Relaxed structures from a DFT study of these cases:
- a layer of atomic O on the Si-terminated Mo3Si(110) surface; 4.4 O atoms/nm²
- subsurface interstitial O under the Si-terminated Mo3Si(110) surface
- inward diffusion of O at the Si-terminated Mo3Si(110) surface
- outward diffusion of O at the Si-terminated Mo3Si(110) surface
- the transition state for diffusion of O into the Si-terminated Mo3Si(110) surface

They can include metastable forms, forms that only their symmetry keeps from distorting, and reference structures, such as a clean host or a free molecule. Many lattices were held, and may come from another functional. Learned potentials proposed many of the starting structures, and made any amorphous part.

A slab (36 Mo, 3 O and 16 Si atoms), relaxed in rev-vdW-DF2 with the first 16 atoms held:
55
Lattice="8.4742 0 0 -2.8247 7.9895 0 0 0 23.9" pbc="T T F"
Si 0 0 5.5
Si 4.237 0 5.5
Si -1.412 3.995 5.5
Si 2.825 3.995 5.5
Mo 6.356 1.498 6.365
Mo 0.706 2.497 6.365
Mo 0.706 5.493 6.365
Mo 3.531 6.491 6.365
Mo 2.119 0 7.23
Mo 3.531 1.997 7.23
Mo 4.943 3.995 7.23
Mo -2.119 5.992 7.23
Mo 7.768 0.499 8.095
Mo -0.706 3.495 8.095
Mo 2.119 4.494 8.095
Mo 2.119 7.49 8.095
Si 1.405 2.001 8.934
Si 5.651 1.997 8.933
Si 0.002 5.989 8.925
Si 4.235 5.993 8.932
Mo 3.51 0.509 9.83
Mo 3.548 3.481 9.843
Mo 6.338 4.501 9.843
Mo -2.108 7.471 9.83
Mo 6.355 0.009 10.682
Mo -0.706 2.001 10.679
Mo 0.71 4 10.663
Mo 2.125 5.996 10.662
Mo 2.105 1.499 11.539
Mo -0.7 6.485 11.532
Mo 4.946 2.484 11.559
Mo 4.933 5.49 11.555
Si 4.225 0.011 12.42
Si 8.464 0.006 12.428
Si -1.386 3.992 12.44
Si 2.809 3.971 12.431
Mo 3.462 6.551 13.247
Mo 6.416 1.469 13.316
Mo 0.647 2.563 13.283
Mo 0.783 5.459 13.258
Mo 4.9 3.992 14.043
Mo 6.333 5.944 14.112
Mo -0.734 7.963 14.056
Mo 3.597 1.967 14.201
Mo 2.005 7.486 15.043
Mo 7.791 0.462 15.054
Mo 2.135 4.432 15.1
Mo -0.74 3.498 15.153
Si 1.417 1.874 15.639
Si -0.019 5.989 15.637
Si 4.149 5.961 15.637
O 4.456 1.356 16.039
O 7.075 2.008 16.468
O 1.091 3.256 16.55
Si 5.749 1.19 17.124
